Relaxed crystal structures

MnFe2As3 (P63/mcm), relaxed in r2SCAN:
{"group": "P6_3/mcm", "cell": {"a": 6.122, "c": 5.739}, "sites": [["Mn", "2b", 0, 0, 0], ["Fe", "4d", "1/3", "2/3", 0], ["As", "6g", 0.3358, 0, 0.25]]}

Fe3GeAs2 (P-62m), relaxed in r2SCAN:
{"group": "P-62m", "cell": {"a": 6.392, "c": 5.078}, "sites": [["Fe", "6i", 0.3296, 0, 0.2505], ["Ge", "2c", "1/3", "2/3", 0], ["As", "1a", 0, 0, 0], ["As", "3g", 0.6598, 0, 0.5]]}

MnFe2As3 (P63/mcm), relaxed in PBE:
{"group": "P6_3/mcm", "cell": {"a": 6.043, "c": 5.579}, "sites": [["Mn", "2b", 0, 0, 0], ["Fe", "4d", "1/3", "2/3", 0], ["As", "6g", 0.3369, 0, 0.25]]}

MgFe5As3 (P4/nmm), relaxed in r2SCAN:
{"group": "P4/nmm", "origin": 1, "cell": {"a": 3.773, "c": 18.546}, "sites": [["Fe", "2a", 0, 0, 0], ["Fe", "4f", 0, 0, 0.319], ["Fe", "2c", 0, 0.5, 0.0903], ["Fe", "2c", 0, 0.5, 0.778], ["Mg", "2c", 0, 0.5, 0.4402], ["As", "2c", 0, 0.5, 0.2255], ["As", "2c", 0, 0.5, 0.587], ["As", "2c", 0, 0.5, 0.9122]]}

MnFe2As3 (P63/mmc), relaxed in r2SCAN:
{"group": "P6_3/mmc", "cell": {"a": 3.543, "c": 17.292}, "sites": [["Mn", "2a", 0, 0, 0], ["Fe", "4e", 0, 0, 0.1676], ["As", "4f", "1/3", "2/3", 0.0841], ["As", "2d", "1/3", "2/3", 0.75]]}

LiFe2CuAs2 (P4/nmm), relaxed in r2SCAN:
{"group": "P4/nmm", "origin": 1, "cell": {"a": 3.684, "c": 12.638}, "sites": [["Fe", "4f", 0, 0, 0.2396], ["As", "2c", 0, 0.5, 0.1029], ["As", "2c", 0, 0.5, 0.6296], ["Cu", "2c", 0, 0.5, 0.9097], ["Li", "2c", 0, 0.5, 0.4189]]}

NaFe2CuAs2 (P4/nmm), relaxed in r2SCAN:
{"group": "P4/nmm", "origin": 1, "cell": {"a": 3.793, "c": 13.397}, "sites": [["Fe", "4f", 0, 0, 0.222], ["As", "2c", 0, 0.5, 0.1015], ["As", "2c", 0, 0.5, 0.66], ["Cu", "2c", 0, 0.5, 0.9205], ["Na", "2c", 0, 0.5, 0.4212]]}

MnFe2As3 (Cmc21), relaxed in r2SCAN:
{"group": "Cmc2_1", "cell": {"a": 3.482, "b": 19.15, "c": 5.398}, "sites": [["Fe", "4a", 0, -0.0144, 0.0061], ["Fe", "4a", 0, 0.6702, 0], ["Mn", "4a", 0, 0.3429, -0.0033], ["As", "4a", 0, 0.1051, 0.2083], ["As", "4a", 0, 0.4445, 0.2905], ["As", "4a", 0, 0.7767, 0.2394]]}
